Relaxed point defects in Ba2ZnMoO6 (Fm-3m)

Each is one defect in a periodic cell, named by the atoms that it adds and removes. Nearby atoms may have rearranged, and its site needn't be the most stable one. Unless it was free, the lattice is the bulk crystal's, which may come from another functional.

Mo in place of one O atom (Ba12Mo7O35Zn6, charge +7, atomic moments summing to 0.9 μB), loosely relaxed in r2SCAN:
60
Lattice="8.1108 4.0554 -4.0554 4.0554 -8.1108 -4.0554 -4.0554 -4.0554 -8.1108" pbc="T T T"
Ba 6.082 -5.995 -14.142
Zn 4.205 -8.096 -12.309
O 6.345 -8.108 -12.328
O 8.209 -6.271 -12.266
O 1.837 -8.06 -12.225
O 4.044 -6.083 -12.15
Mo 4.144 -4.258 -12.102
O 6.029 -4.271 -12.084
Zn 8.058 -4.085 -12.141
O 4.532 -2.201 -12.048
O 4.519 -0.095 -10.409
O -0.111 -8.01 -10.339
O 4.043 -8.049 -10.189
Ba 1.956 -6.092 -10.223
O 4.058 -4.178 -10.173
Ba 2.25 -2.004 -10.215
Ba 1.909 -9.887 -10.101
Ba 6.19 -6.128 -10.129
O -0.084 -4.049 -10.072
O 8.132 -4.137 -10.001
Ba 6.132 -2.448 -9.654
Mo 4.014 -8.041 -8.4
Mo 0.123 -3.857 -8.317
O -0.71 -5.824 -8.155
O 10.075 -4.292 -8.21
O 0.042 -2.07 -8.172
O 2.07 -7.978 -8.09
O 8.128 -6.089 -8.086
Zn 4.057 -4.153 -8.08
Mo 8.175 -4.203 -8.065
O 8.209 -2.251 -8.061
O 4.054 -1.925 -8.146
O 6.069 -0.093 -8.116
O 1.837 -4.206 -8.033
O 6.242 -4.181 -8.018
Zn 11.677 -3.522 -7.988
Zn 8.098 -0.149 -7.952
Mo 4.175 -0.023 -7.989
O 3.976 -6.226 -7.946
Mo -2.393 -4.846 -7.733
O -0.918 -3.967 -6.689
Ba 6.063 -5.909 -6.174
O 8.238 -4.136 -6.186
O 4.106 -0.002 -6.187
Ba 1.875 -6.057 -6.097
O 4.001 -3.951 -6.064
Ba 2.078 -1.981 -6.12
Ba 6.138 1.989 -6.1
Ba 6.141 -2.067 -6.047
O 8.149 -0.026 -5.895
O 1.952 -3.975 -4.273
Mo 4.031 -3.934 -4.162
O 3.926 -5.806 -4.141
O 4.026 -2.01 -4.139
Zn 4.153 0.02 -4.064
O -0.15 -1.743 -3.985
O 1.77 0.038 -4.012
O 6.307 0.077 -4.011
Ba 1.964 -2.182 -2.387
O 1.081 0.072 -1.047

Mo in place of one Ba atom (Ba11Mo7O36Zn6, charge +4), loosely relaxed in r2SCAN:
60
Lattice="8.1108 4.0554 -4.0554 4.0554 -8.1108 -4.0554 -4.0554 -4.0554 -8.1108" pbc="T T T"
Ba 5.772 -6.056 -14.186
O 8.274 -6.001 -12.331
O 6.268 -7.964 -12.213
O 5.912 -4.039 -12.167
O 1.884 -8.02 -12.146
O 3.988 -5.947 -12.127
Mo 3.976 -4.021 -12.141
O 4.006 -2.083 -12.127
Zn 3.918 -8.151 -12.023
Zn 7.862 -3.902 -12.025
Ba 6.055 -5.966 -10.159
O 4.007 -4.012 -10.232
Mo 0.812 -10.108 -10.102
O 0.157 -8.28 -10.096
Ba 2.022 -6.027 -10.077
O 8.135 -4.054 -10.054
Ba 1.983 -1.982 -10.112
Ba 6.065 -1.942 -10.126
O 4.194 0.268 -10.056
O 2.468 -10.051 -10.047
O 0.044 -4.051 -10.001
O 4.15 -8.036 -9.939
Zn 4.009 -4.131 -8.173
Zn 7.939 0.114 -8.158
Mo 4.357 -8.102 -8.093
O 3.897 -6.265 -8.061
O 0.084 -6.018 -8.098
O 8.084 -5.944 -8.103
O -1.89 -4.1 -8.145
O 6.115 -4.061 -8.123
Mo -0.021 -3.999 -8.055
O 1.962 -4.029 -8.058
Mo 8.057 -4.036 -8.09
O 9.994 -3.993 -8.063
O 0.066 -2.11 -8.13
O 8.019 -2.109 -8.114
O 4.008 -1.873 -8.103
O 5.905 0.02 -8.008
Mo 4.042 -0.083 -7.925
O 3.921 -8.062 -6.219
O 0.047 -4.091 -6.158
O 8.034 -4.04 -6.175
Ba 1.88 -2.084 -6.114
Ba 6.15 -2.011 -6.074
O 3.976 0.085 -6.134
Ba 6.085 2.07 -6.051
Ba 1.97 -6.035 -6.017
Ba 6.131 -6.042 -5.963
O 8.056 0.058 -5.97
O 4.052 -4.079 -5.938
Zn 8.038 3.985 -4.152
Mo 4.074 -3.879 -4.145
O 6.135 0.031 -4.07
O 4.008 -2.086 -3.997
O 0.059 -1.828 -3.957
O 2.067 0.078 -3.951
O 2.244 -4.106 -3.936
Zn 4.15 0.13 -3.912
O 4.214 -6.032 -3.797
Ba 2.034 -2.05 -1.917

Mo in place of one Ba atom (Ba11Mo7O36Zn6, charge +3, atomic moments summing to 0.9 μB), loosely relaxed in r2SCAN:
60
Lattice="8.1108 4.0554 -4.0554 4.0554 -8.1108 -4.0554 -4.0554 -4.0554 -8.1108" pbc="T T T"
Ba 5.805 -6.06 -14.188
O 8.235 -6.013 -12.294
O 6.219 -7.986 -12.192
O 5.903 -4.023 -12.16
O 1.899 -8.03 -12.145
O 3.986 -5.935 -12.136
Mo 3.979 -4.012 -12.146
Zn 7.877 -3.937 -12.058
O 4.005 -2.071 -12.139
Zn 3.944 -8.159 -12.029
Ba 6.062 -5.967 -10.168
O 3.999 -4.007 -10.236
Mo 0.874 -10.083 -10.098
O 0.121 -8.223 -10.11
Ba 2.018 -6.034 -10.09
O 8.117 -4.043 -10.053
Ba 1.986 -1.983 -10.118
Ba 6.055 -1.936 -10.129
O 2.532 -10.056 -10.026
O 0.058 -4.059 -10.004
O 4.137 0.238 -10.045
O 4.162 -8.027 -9.931
Zn 4.013 -4.122 -8.154
Zn 7.949 0.11 -8.157
Mo 4.364 -8.105 -8.085
O 3.896 -6.264 -8.06
O 0.095 -6.025 -8.086
O 8.066 -5.946 -8.099
O -1.869 -4.107 -8.143
O 6.101 -4.058 -8.123
Zn 12.095 -4.081 -8.149
Mo -0.006 -4.01 -8.051
O 1.978 -4.034 -8.058
Mo 8.049 -4.036 -8.092
O 9.965 -4.006 -8.068
O 0.084 -2.123 -8.135
O 8.012 -2.108 -8.107
O 4 -1.861 -8.121
Mo 4.031 -0.053 -7.975
O 5.911 0.009 -8.004
O 3.909 -8.068 -6.221
O 0.066 -4.098 -6.158
O 8.027 -4.035 -6.173
O 3.971 0.1 -6.157
Ba 1.917 -2.076 -6.111
Ba 6.115 -2.012 -6.07
Ba 6.073 2.069 -6.054
Ba 1.982 -6.042 -6.007
O 8.058 0.058 -5.972
Ba 6.123 -6.041 -5.942
O 4.056 -4.085 -5.932
Mo 4.072 -3.922 -4.113
O 6.133 0.045 -4.08
O 2.214 -4.084 -3.957
O 4.018 -2.1 -4.005
O 0.079 -1.833 -3.947
O 2.075 0.082 -3.938
Zn 4.148 0.112 -3.923
O 4.159 -6.029 -3.85
Ba 2.052 -2.055 -1.918

Mo in place of one Zn atom (Ba12Mo7O36Zn5, charge +4), relaxed in r2SCAN:
60
Lattice="8.1108 4.0554 -4.0554 4.0554 -8.1108 -4.0554 -4.0554 -4.0554 -8.1108" pbc="T T T"
Ba 6.094 -6.07 -14.198
O 1.916 -8.153 -12.174
Zn 4.056 -8.193 -12.247
O 6.195 -8.121 -12.206
O 8.091 -6.215 -12.199
O 4.031 -6 -12.159
Mo 4.042 -4.173 -12.16
O 5.934 -4.019 -12.151
O 4.045 -1.923 -12.162
Mo 4.056 -0.002 -12.165
O 0.019 -8.146 -10.269
O 4.042 -4.034 -10.252
O 4.045 0 -10.235
Ba 2.018 -10.144 -10.123
O 4.08 -8.106 -10.054
Ba 2.014 -6.089 -10.122
Ba 6.096 -6.068 -10.142
Ba 2.031 -2.026 -10.138
Ba 6.081 -2.024 -10.14
O -0.046 -4.063 -9.998
O 8.157 -4.056 -10.018
Mo 4.068 -8.106 -8.227
Zn 0.001 -8.108 -8.108
O 2.177 -8.098 -8.073
O 4.069 -6.199 -8.088
O -0.047 -5.963 -8.11
O 8.156 -5.945 -8.117
O -2.124 -4.064 -8.097
Mo 0.088 -4.066 -8.098
O 1.92 -4.067 -8.099
Zn 4.058 -4.056 -8.109
O 6.193 -4.045 -8.12
Mo 8.027 -4.044 -8.12
O 10.232 -4.045 -8.117
O -0.044 -2.166 -8.101
O 8.156 -2.146 -8.108
O 4.043 -1.912 -8.13
O 5.935 -0.012 -8.144
Mo 4.043 -0.004 -7.996
O -0.045 -4.054 -6.201
O 8.156 -4.048 -6.219
O 4.031 -0.005 -6.166
Ba 2.032 -6.089 -6.076
Ba 6.08 -6.085 -6.08
Ba 2.018 -2.044 -6.076
Ba 6.094 -2.024 -6.097
Ba 6.093 2.032 -6.095
O 4.065 -8.109 -5.976
O 4.069 -4.078 -5.966
O 8.091 0.036 -5.946
O 4.065 -6.182 -4.053
Zn 0.001 -4.058 -4.056
O 2.175 -4.091 -4.066
Mo 4.069 -3.944 -4.058
O 4.08 -2.114 -4.059
O 0.019 -1.893 -4.017
O 1.915 0.01 -4.011
O 6.195 0.042 -4.043
Zn 4.056 0.079 -3.974
Ba 2.019 -2.043 -2.023

One Zn vacancy (Ba26Mo13O78Zn12, charge -2), relaxed in r2SCAN:
129
Lattice="12.1661 -4.0554 0 0 -12.1661 -4.0554 -4.0554 0 -12.1661" pbc="T T T"
O 0.039 -12.157 -14.282
O 8.11 -12.132 -14.298
Ba 6.123 -14.237 -14.24
Ba -2.073 -10.178 -14.237
Ba 2.037 -10.144 -14.198
Ba 6.093 -10.137 -14.193
O 4.081 -12.176 -14.092
O -0.001 -8.118 -14.101
O 4.061 -14.101 -12.167
Zn -0.005 -12.166 -12.166
O 2.147 -12.175 -12.173
Mo 4.07 -12.179 -12.176
O 5.988 -12.182 -12.167
Zn 8.112 -12.166 -12.172
O 4.062 -10.25 -12.169
O 8.115 -10.091 -12.152
O -0.002 -10.043 -12.182
O 6.173 -8.153 -12.158
O -1.925 -8.135 -12.177
Mo -0.009 -8.124 -12.18
O 1.922 -8.129 -12.173
Zn 4.051 -8.118 -12.167
Mo 8.11 -8.125 -12.159
O 8.112 -6.297 -12.153
O -0.006 -6.202 -12.178
O 4.014 -6.003 -12.165
O -2.116 -4.095 -12.158
Zn 0 -4.05 -12.167
O 2.074 -4.07 -12.171
Mo 4.04 -4.062 -12.166
O 5.869 -4.07 -12.168
O 0.032 -1.924 -12.165
O 8.103 -14.281 -12.128
O -2.131 -12.165 -12.133
O -0.001 -8.116 -10.251
O 4.073 -12.172 -10.244
O 8.11 -8.151 -10.219
Ba 6.116 -6.052 -10.17
O 4.012 -4.064 -10.229
Ba -2.073 -1.982 -10.178
Ba 6.09 -14.196 -10.129
O 0.014 -12.171 -10.092
Ba -2.027 -10.147 -10.138
Ba 2.033 -10.147 -10.149
Ba 6.091 -10.148 -10.134
Ba -2.03 -6.093 -10.146
Ba 2.015 -6.087 -10.148
Ba 2.029 -2.028 -10.149
O 8.121 -12.173 -10.019
O 4.056 -8.113 -10.037
O -0.017 -4.055 -10.044
O 8.096 -4.054 -9.925
O 1.948 -12.166 -8.152
O 0.01 -10.228 -8.155
O 8.12 -14.091 -8.085
Mo 0.007 -12.165 -8.126
Zn 4.064 -12.165 -8.116
O 6.195 -12.167 -8.106
Mo 8.124 -12.175 -8.097
O 10.045 -12.167 -8.105
O 8.119 -10.243 -8.094
O 4.057 -10.036 -8.109
Zn 0 -8.106 -8.12
O 2.131 -8.111 -8.114
Mo 4.055 -8.11 -8.111
O 5.98 -8.11 -8.109
Zn 8.111 -8.115 -8.104
O 4.054 -6.185 -8.114
O -0.008 -5.977 -8.128
O 8.101 -5.993 -8.068
O -1.935 -4.053 -8.118
O 1.916 -4.054 -8.117
Zn 4.047 -4.055 -8.107
O 6.163 -4.055 -8.071
Mo 8.103 -4.056 -8.097
Mo -0.013 -4.046 -8.125
O -0.01 -2.129 -8.137
O 0.015 -12.167 -6.298
O 8.128 -12.166 -6.178
O 4.055 -8.107 -6.186
O -0.01 -4.047 -6.203
Ba 6.082 -14.192 -6.074
Ba 1.995 -10.169 -6.053
Ba 6.096 -10.133 -6.075
Ba 10.14 -10.128 -6.077
Ba 2.019 -6.073 -6.088
Ba 6.078 -6.074 -6.074
Ba 10.138 -6.074 -6.084
O 8.097 -4.05 -6.131
Ba 2.021 -2.025 -6.094
Ba 10.184 -14.239 -6.044
O 4.099 -12.156 -5.994
O 0 -8.07 -6.004
O 8.112 -8.105 -5.972
O 4.038 -4.049 -5.978
O 8.079 -14.297 -4.058
O 2.242 -12.151 -4.055
Mo 4.071 -12.158 -4.057
O 6.036 -12.151 -4.051
Zn 8.111 -12.17 -4.056
O 10.226 -12.126 -4.065
O 4.097 -10.217 -4.058
O -0.001 -9.924 -4.069
Mo 0.001 -8.096 -4.064
O 1.938 -8.068 -4.065
Zn 4.06 -8.102 -4.056
O -0.004 -6.13 -4.071
O 4.049 -5.971 -4.054
Zn -0.001 -4.055 -4.05
Zn 8.116 -4.055 -4.056
O 10.242 -4.055 -4.089
O 2.122 -4.039 -4.056
O 4.049 -2.12 -4.056
O 0.008 -1.94 -4.094
O 8.117 -10.018 -4.045
O 6.189 -8.092 -4.049
Mo 8.12 -8.096 -4.043
O 10.036 -8.086 -4.046
O 8.112 -6.177 -4.041
Mo 4.041 -4.042 -4.046
O 5.963 -4.045 -4.049
O 8.112 -8.103 -2.121
O 4.03 -4.044 -2.13
Ba 2.018 -6.084 -2.029
Ba 6.074 -6.076 -2.025
Ba 10.183 -6.043 -1.985
Ba 1.988 -1.984 -1.983
O 0.001 -4.089 -1.925
O 8.072 -4.064 -1.941
